Relaxed surfaces of Y2BiO (P4/nmm)

Miller indices refer to the conventional cell with roughly a = 4.5 Å, c = 8.9 Å. A slab's termination, or an adsorbate's site, needn't be the most stable one. Unless it was free, the lattice is the bulk crystal's, which may come from another functional.

A (001) slab (2 Bi, 2 O and 4 Y atoms), relaxed in RPBE:
8
Lattice="4.5529 0 0 0 4.5529 0 0 0 21.3489" pbc="T T F"
Bi 3.415 3.415 7.741
Y 1.138 1.138 7.813
O 1.138 1.138 10.021
Y 3.415 1.138 10.674
Y 1.138 3.415 10.674
O 3.415 3.415 11.328
Y 3.415 3.415 13.536
Bi 1.138 1.138 13.608

A (001) slab with H added as an adsorbate (4 Bi, 1 H, 4 O and 8 Y atoms), relaxed in RPBE with the first 10 atoms held:
17
Lattice="4.5529 4.5529 0 -4.5529 4.5529 0 0 0 21.3489" pbc="T T F"
Bi -1.138 3.415 6.491
Bi 3.415 3.415 6.491
Y 1.138 1.138 6.563
Y 1.138 5.691 6.563
O 1.138 1.138 8.771
O 1.138 5.691 8.771
Y -1.138 1.138 9.424
Y -3.415 3.415 9.424
Y 1.138 3.415 9.424
Y -1.138 5.691 9.424
O 3.428 3.428 10.006
O -1.142 3.411 10.09
Bi 1.121 1.121 12.225
Bi 1.126 5.679 12.231
Y -1.143 3.41 12.296
Y 3.36 3.36 12.481
H 3.832 3.832 14.379

A (001) slab (4 Bi, 4 O and 8 Y atoms), relaxed in RPBE with the first 10 atoms held:
16
Lattice="4.5529 4.5529 0 -4.5529 4.5529 0 0 0 21.3489" pbc="T T F"
Bi -1.138 3.415 6.491
Bi 3.415 3.415 6.491
Y 1.138 1.138 6.563
Y 1.138 5.691 6.563
O 1.138 1.138 8.771
O 1.138 5.691 8.771
Y -1.138 1.138 9.424
Y -3.415 3.415 9.424
Y 1.138 3.415 9.424
Y -1.138 5.691 9.424
O -1.138 3.418 10.077
O -1.138 7.964 10.077
Bi 1.11 1.138 12.345
Y -1.139 3.453 12.279
Bi 1.166 5.691 12.344
Y -1.139 7.929 12.279

A (001) slab with OH added as an adsorbate (4 Bi, 1 H, 5 O and 8 Y atoms), relaxed in RPBE with the first 10 atoms held:
18
Lattice="4.5529 4.5529 0 -4.5529 4.5529 0 0 0 21.3489" pbc="T T F"
Bi -1.138 3.415 6.491
Bi 3.415 3.415 6.491
Y 1.138 1.138 6.563
Y 1.138 5.691 6.563
O 1.138 1.138 8.771
O 1.138 5.691 8.771
Y -1.138 1.138 9.424
Y -3.415 3.415 9.424
Y 1.138 3.415 9.424
Y -1.138 5.691 9.424
O 3.415 3.415 10.026
O -1.138 3.415 10.071
Bi -3.413 5.691 12.208
Bi 1.139 5.69 12.208
Y -1.138 3.414 12.272
Y -1.136 7.967 12.582
O 3.413 3.418 14.597
H 3.403 3.423 15.559
